Relaxed structures from a DFT study of the Σ11 (332)[1-10] symmetric tilt grain boundary in rock-salt MgO

They can include metastable forms and reference structures, such as a clean host or a free molecule. Learned potentials proposed many of the starting structures, and made any amorphous part.

One form of the boundary (67 Mg and 67 O atoms), relaxed in r2SCAN:
134
Lattice="2.9725 0 0 0 13.9423 0 -1.4863 1.2665 30.9589" pbc="T T T"
Mg 1.486 0 0
O 1.486 6.971 0
Mg 0 2.517 0.42
O 0 9.494 0.465
Mg 1.486 5.071 0.876
O 1.486 12.045 0.914
O 0 0.636 1.336
Mg 0 7.604 1.345
O 1.486 3.173 1.762
Mg 1.486 10.157 1.816
O 0 5.718 2.239
Mg 0 12.694 2.279
Mg 1.486 1.233 2.699
O 1.486 8.206 2.721
Mg 0 3.777 3.064
O 0 10.761 3.132
Mg 1.486 6.351 3.575
O 1.486 13.341 3.607
O 0 1.898 4.007
Mg 0 8.877 4.042
O 1.486 4.478 4.396
Mg 1.486 11.492 4.499
O 0 6.898 5.105
Mg 0 13.888 5.113
Mg 1.486 2.474 5.312
O 1.486 9.423 5.349
Mg 0 4.997 5.621
O 0 12.025 5.742
O 1.486 0.764 6.456
O 0 3.309 6.483
Mg 1.486 7.71 6.484
Mg 0 10.298 6.533
Mg 1.486 3.327 7.826
Mg 0 0.74 7.876
O 0 7.734 7.903
O 1.486 10.281 7.876
O 1.486 5.053 8.618
Mg 1.486 11.969 8.737
O 0 2.453 9.011
Mg 0 9.445 9.046
Mg 1.486 6.915 9.247
O 1.486 13.87 9.254
Mg 0 4.52 9.861
O 0 11.45 9.961
Mg 1.486 1.905 10.319
O 1.486 8.868 10.35
O 0 6.368 10.754
Mg 0 13.323 10.786
O 1.486 3.79 11.229
Mg 1.486 10.75 11.292
O 0 1.236 11.64
Mg 0 8.203 11.656
Mg 1.486 5.719 12.081
O 1.486 12.689 12.12
Mg 0 3.183 12.546
O 0 10.143 12.591
Mg 1.486 0.633 13.021
O 1.486 7.606 13.022
O 0 5.072 13.451
Mg 0 12.045 13.484
O 1.486 2.525 13.896
Mg 1.486 9.494 13.929
Mg 0 6.969 14.351
O 0 13.943 14.362
Mg 1.486 4.441 14.786
O 1.486 11.413 14.82
Mg 0 1.902 15.244
O 0 8.874 15.263
O 1.486 6.335 15.696
Mg 1.486 13.306 15.715
O 0 3.796 16.139
Mg 0 10.768 16.173
O 1.486 1.266 16.597
Mg 1.486 8.24 16.608
Mg 0 5.715 17.03
O 0 12.684 17.063
Mg 1.486 3.164 17.474
O 1.486 10.137 17.508
O 0 7.603 17.937
Mg 0 14.576 17.938
O 1.486 5.065 18.368
Mg 1.486 12.025 18.413
O 0 2.519 18.839
Mg 0 9.49 18.878
Mg 1.486 7.006 19.303
O 1.486 13.973 19.318
Mg 0 4.459 19.667
O 0 11.419 19.729
Mg 1.486 1.886 20.173
O 1.486 8.841 20.205
O 0 6.341 20.609
Mg 0 13.304 20.64
O 1.486 3.759 20.998
Mg 1.486 10.689 21.098
O 0 1.338 21.704
Mg 0 8.293 21.712
Mg 1.486 5.764 21.913
O 1.486 12.756 21.948
Mg 0 3.24 22.222
O 0 10.156 22.341
O 0 4.928 23.083
O 1.486 7.475 23.055
Mg 0 11.882 23.133
Mg 1.486 14.469 23.083
Mg 1.486 4.911 24.426
Mg 0 7.499 24.475
O 1.486 11.9 24.476
O 0 14.445 24.503
O 1.486 3.184 25.217
Mg 1.486 10.212 25.338
O 0 5.785 25.61
Mg 0 12.735 25.647
Mg 1.486 1.321 25.846
O 1.486 8.311 25.854
Mg 0 3.717 26.46
O 0 10.731 26.563
Mg 1.486 6.332 26.917
O 1.486 13.311 26.952
O 0 1.868 27.352
Mg 0 8.858 27.384
O 1.486 4.447 27.827
Mg 1.486 11.432 27.895
O 0 7.003 28.238
Mg 0 13.976 28.26
Mg 1.486 2.515 28.68
O 1.486 9.491 28.72
Mg 0 5.052 29.143
O 0 12.036 29.197
Mg 1.486 7.605 29.614
O 1.486 14.573 29.623
O 0 3.164 30.045
Mg 0 10.138 30.083
O 1.486 5.715 30.493
Mg 1.486 12.692 30.539

One form of the boundary (67 Mg and 67 O atoms), relaxed in r2SCAN:
134
Lattice="2.9725 0 0 0 13.9423 0 -1.4863 -2.2098 30.9718" pbc="T T T"
Mg 2.229 1.284 0.199
O 2.229 8.22 0.259
Mg 0.743 3.827 0.626
O 0.743 10.727 0.726
Mg 2.229 6.348 1.119
O 2.229 13.295 1.113
O 0.743 1.938 1.51
Mg 0.743 8.852 1.628
O 2.229 4.473 1.97
Mg 2.229 11.374 2.047
Mg 0.743 0.021 2.425
O 0.743 6.983 2.519
Mg 2.229 2.564 2.869
O 2.229 9.457 3.034
Mg 0.743 5.06 3.32
O 0.743 11.985 3.347
O 2.229 0.654 3.704
Mg 2.229 7.613 3.886
O 0.743 3.232 4.179
Mg 0.743 10.108 4.403
Mg 2.229 12.682 4.603
O 2.229 5.738 4.696
Mg 0.743 1.364 5.073
O 0.743 8.165 5.457
Mg 2.229 3.749 5.66
O 2.229 10.717 5.718
O 0.743 13.274 5.844
Mg 0.743 6.249 5.918
O 2.229 1.921 6.308
O 0.743 4.612 6.903
Mg 2.229 9.002 6.931
Mg 2.229 0.15 7.037
Mg 0.743 11.575 6.975
O 0.743 0.254 8.316
Mg 2.229 4.724 8.331
O 0.743 9.162 8.325
O 2.229 11.761 8.321
Mg 0.743 2.001 9.024
O 2.229 6.441 9.173
Mg 2.229 -0.501 9.482
O 0.743 3.885 9.595
Mg 0.743 10.92 9.571
Mg 2.229 8.33 9.79
O 2.229 1.491 10.286
Mg 0.743 5.928 10.443
O 0.743 12.825 10.72
O 2.229 10.264 10.865
Mg 2.229 3.373 11.085
O 0.743 7.781 11.31
Mg 0.743 0.815 11.612
O 2.229 5.234 11.868
Mg 2.229 12.155 11.957
Mg 0.743 9.613 12.218
O 0.743 2.736 12.422
Mg 2.229 7.137 12.688
O 2.229 0.182 12.888
O 0.743 11.529 13.241
Mg 0.743 4.633 13.259
O 2.229 9.008 13.605
Mg 2.229 2.108 13.776
O 0.743 6.5 14.096
Mg 0.743 -0.465 14.189
Mg 2.229 10.889 14.546
O 2.229 3.991 14.634
Mg 0.743 8.369 14.962
O 0.743 1.465 15.096
O -0.743 -1.105 15.486
Mg -0.743 5.866 15.486
O 0.743 10.268 15.875
Mg 0.743 3.364 16.01
O -0.743 7.742 16.338
Mg -0.743 0.843 16.426
Mg 0.743 12.198 16.782
O 0.743 5.233 16.876
Mg -0.743 9.624 17.195
O -0.743 2.724 17.367
O 0.743 0.203 17.731
Mg 0.743 7.1 17.713
O -0.743 11.55 18.084
Mg -0.743 4.595 18.284
O 0.743 8.997 18.55
Mg 0.743 2.119 18.753
Mg -0.743 -0.423 19.014
O -0.743 6.498 19.104
Mg 0.743 10.918 19.359
O 0.743 3.952 19.662
Mg -0.743 8.359 19.887
O -0.743 1.469 20.107
O 0.743 -1.092 20.252
Mg 0.743 5.804 20.529
O -0.743 10.242 20.686
Mg -0.743 3.403 21.182
Mg 0.743 0.812 21.4
O 0.743 7.847 21.377
Mg -0.743 12.233 21.489
O -0.743 5.291 21.798
Mg 0.743 9.732 21.947
O 0.743 2.57 22.647
Mg -0.743 7.009 22.641
O -0.743 -0.028 22.651
O 0.743 11.478 22.656
Mg -0.743 11.582 23.934
Mg 0.743 0.157 23.997
Mg -0.743 2.731 24.041
O 0.743 7.12 24.069
O -0.743 9.811 24.664
O 0.743 -1.542 25.128
Mg 0.743 5.484 25.054
O -0.743 1.015 25.254
Mg -0.743 7.984 25.312
O 0.743 3.567 25.515
Mg 0.743 10.369 25.899
O -0.743 5.994 26.276
Mg -0.743 -0.949 26.369
Mg 0.743 1.625 26.569
O 0.743 8.501 26.793
Mg -0.743 4.119 27.086
O -0.743 11.078 27.268
O 0.743 -0.253 27.625
Mg 0.743 6.673 27.652
O -0.743 2.275 27.937
Mg -0.743 9.168 28.103
O 0.743 4.75 28.453
Mg 0.743 11.711 28.547
Mg -0.743 0.358 28.924
O -0.743 7.259 29.002
Mg 0.743 2.881 29.344
O 0.743 9.795 29.462
O -0.743 -1.563 29.859
Mg -0.743 5.385 29.852
O 0.743 1.005 30.246
Mg 0.743 7.905 30.346
O -0.743 3.512 30.712
Mg -0.743 10.448 30.772

One form of the boundary (64 Mg and 64 O atoms), relaxed in r2SCAN:
128
Lattice="2.9725 0 0 0 13.9423 0 0 0.4371 29.9047" pbc="T T T"
Mg 0.743 1.266 0.245
O 0.743 8.231 0.224
Mg 2.229 3.791 0.708
O 2.229 10.742 0.669
Mg 0.743 6.34 1.119
O 0.743 13.289 1.101
O 2.229 1.923 1.571
Mg 2.229 8.873 1.552
O 0.743 4.463 2.021
Mg 0.743 11.398 1.969
Mg 2.229 0.039 2.463
O 2.229 7.007 2.48
Mg 0.743 2.479 3.021
O 0.743 9.479 2.967
Mg 2.229 5.048 3.331
O 2.229 11.969 3.317
O 0.743 0.574 3.713
Mg 0.743 7.638 3.786
O 2.229 3.236 4.302
Mg 2.229 10.132 4.29
Mg 0.743 12.651 4.523
O 0.743 5.818 4.651
O 2.229 8.264 5.393
Mg 0.743 3.775 5.641
O 0.743 10.824 5.615
Mg 0.743 0.871 5.681
Mg 2.229 6.341 5.843
O 2.229 13.468 5.878
O 2.229 4.717 6.807
Mg 0.743 9.09 6.767
Mg 2.229 11.754 6.799
O 0.743 2.228 7.03
Mg 0.743 4.795 8.15
O 2.229 9.241 8.196
O 0.743 11.854 8.157
Mg 2.229 2.246 8.329
O 0.743 6.528 8.963
Mg 0.743 13.459 9.177
O 2.229 3.959 9.404
Mg 2.229 10.941 9.352
Mg 0.743 8.394 9.577
O 0.743 1.407 9.718
Mg 2.229 5.996 10.207
O 2.229 12.916 10.346
Mg 0.743 3.412 10.713
O 0.743 10.357 10.662
O 2.229 7.857 11.093
Mg 2.229 0.878 11.19
O 0.743 5.288 11.607
Mg 0.743 12.217 11.664
O 2.229 2.736 12.038
Mg 2.229 9.68 11.993
Mg 0.743 7.204 12.439
O 0.743 0.225 12.504
Mg 2.229 4.687 12.927
O 2.229 11.612 12.947
Mg 0.743 2.135 13.404
O 0.743 9.088 13.373
O 2.229 6.566 13.824
Mg 2.229 13.526 13.845
O 0.743 4.026 14.278
Mg 0.743 10.958 14.284
O 2.229 1.491 14.734
Mg 2.229 8.44 14.725
Mg 0.743 5.939 15.18
O 0.743 12.889 15.17
Mg 2.229 3.421 15.621
O 2.229 10.354 15.626
Mg 0.743 0.853 16.06
O 0.743 7.814 16.081
O 2.229 5.292 16.532
Mg 2.229 12.244 16.501
O 0.743 2.768 16.958
Mg 0.743 9.692 16.978
O 2.229 14.154 17.401
Mg 2.229 7.175 17.466
Mg 0.743 4.699 17.911
O 0.743 11.644 17.867
Mg 2.229 2.163 18.24
O 2.229 9.091 18.298
Mg 0.743 13.501 18.715
O 0.743 6.522 18.811
O 2.229 4.022 19.243
Mg 2.229 10.967 19.192
O 0.743 1.464 19.559
Mg 0.743 8.383 19.698
O 2.229 12.973 20.187
Mg 2.229 5.986 20.327
O 0.743 10.42 20.501
Mg 0.743 3.438 20.553
Mg 2.229 0.921 20.728
O 2.229 7.852 20.942
Mg 0.743 12.134 21.575
O 2.229 2.525 21.748
O 0.743 5.138 21.709
Mg 2.229 9.584 21.755
O 2.229 12.152 22.874
Mg 0.743 2.625 23.105
Mg 2.229 5.289 23.137
O 0.743 9.663 23.098
O 0.743 0.911 24.027
Mg 0.743 8.039 24.061
Mg 2.229 13.508 24.224
O 2.229 3.556 24.29
Mg 2.229 10.604 24.264
O 0.743 6.115 24.511
O 2.229 8.562 25.254
Mg 2.229 1.728 25.382
Mg 0.743 4.247 25.614
O 0.743 11.144 25.603
Mg 2.229 6.741 26.119
O 2.229 13.806 26.191
O 0.743 2.41 26.587
Mg 0.743 9.331 26.574
O 2.229 4.9 26.938
Mg 2.229 11.9 26.883
O 0.743 7.373 27.425
Mg 0.743 14.34 27.441
Mg 2.229 2.981 27.935
O 2.229 9.916 27.883
O 0.743 12.456 28.334
Mg 0.743 5.507 28.353
O 2.229 1.09 28.804
Mg 2.229 8.039 28.785
O 0.743 3.637 29.236
Mg 0.743 10.589 29.197
O 2.229 6.148 29.681
Mg 2.229 13.113 29.66
